Relaxed surfaces of Pd3B (Cmcm)

Miller indices refer to the conventional cell with roughly a = 4.1 Å, b = 12.2 Å, c = 4.0 Å. A slab's termination, or an adsorbate's site, needn't be the most stable one. Unless it was free, the lattice is the bulk crystal's, which may come from another functional.

A (131) slab (10 B and 30 Pd atoms), relaxed in r2SCAN:
40
Lattice="6.0019 0 0 1.5599 7.4812 0 0 0 25.9813" pbc="T T F"
Pd 5.262 6.725 8.042
Pd 2.134 1.669 8.22
Pd 3.731 4.213 8.187
Pd 6.634 4.262 8.204
Pd 2.133 6.763 8.214
Pd 5.235 1.772 8.284
B 2.135 3.442 9.203
B 3.706 6.039 9.175
B 3.737 0.873 9.299
Pd 5.159 5.034 10.497
Pd 2.173 0.053 10.588
Pd 3.694 2.516 10.6
Pd 0.701 2.645 10.647
Pd 2.235 5.038 10.579
Pd 6.716 7.432 10.558
B 5.268 1.544 11.776
B 6.63 4.458 11.835
Pd 3.757 5.664 12.884
Pd 0.743 0.745 12.978
Pd 3.641 0.875 12.994
Pd 5.243 3.256 12.988
Pd 2.139 3.385 13.003
Pd 6.687 5.947 13.097
B 3.814 7.153 14.146
B 3.616 2.586 14.205
Pd 2.182 1.485 15.334
Pd 5.19 1.614 15.381
Pd 6.711 4.077 15.393
Pd 3.728 4.18 15.423
Pd 2.207 6.573 15.402
Pd 5.285 6.577 15.484
B 5.147 3.257 16.683
B 0.747 0.688 16.779
B 6.738 5.572 16.806
Pd 3.649 2.358 17.697
Pd 0.748 2.461 17.761
Pd 2.309 4.849 17.767
Pd 3.81 7.35 17.777
Pd 6.713 7.399 17.794
Pd 5.182 4.887 17.94

A (001) slab (6 B and 18 Pd atoms), relaxed in r2SCAN:
24
Lattice="4.2159 0 0 2.1079 5.9757 0 0 0 24.9598" pbc="T T F"
B 4.216 1.108 6.961
Pd 2.108 5.01 7.116
Pd 2.108 0.997 7.302
Pd 4.216 3.033 7.331
B 2.108 4.869 9.113
Pd 4.216 0.984 9.295
Pd 2.108 2.914 9.362
Pd 4.216 4.93 9.404
Pd 2.108 1.016 11.424
B 4.216 1.162 11.418
Pd 2.108 5.033 11.405
Pd 4.216 3.109 11.465
Pd 2.108 2.866 13.495
B 2.108 4.814 13.542
Pd 4.216 4.96 13.535
Pd 4.216 0.943 13.555
Pd 2.108 1.046 15.555
Pd 4.216 3.062 15.598
Pd 2.108 4.992 15.664
B 4.216 1.106 15.847
Pd 2.108 2.943 17.629
Pd 4.216 4.979 17.658
Pd 4.216 0.966 17.844
B 2.108 4.868 17.998
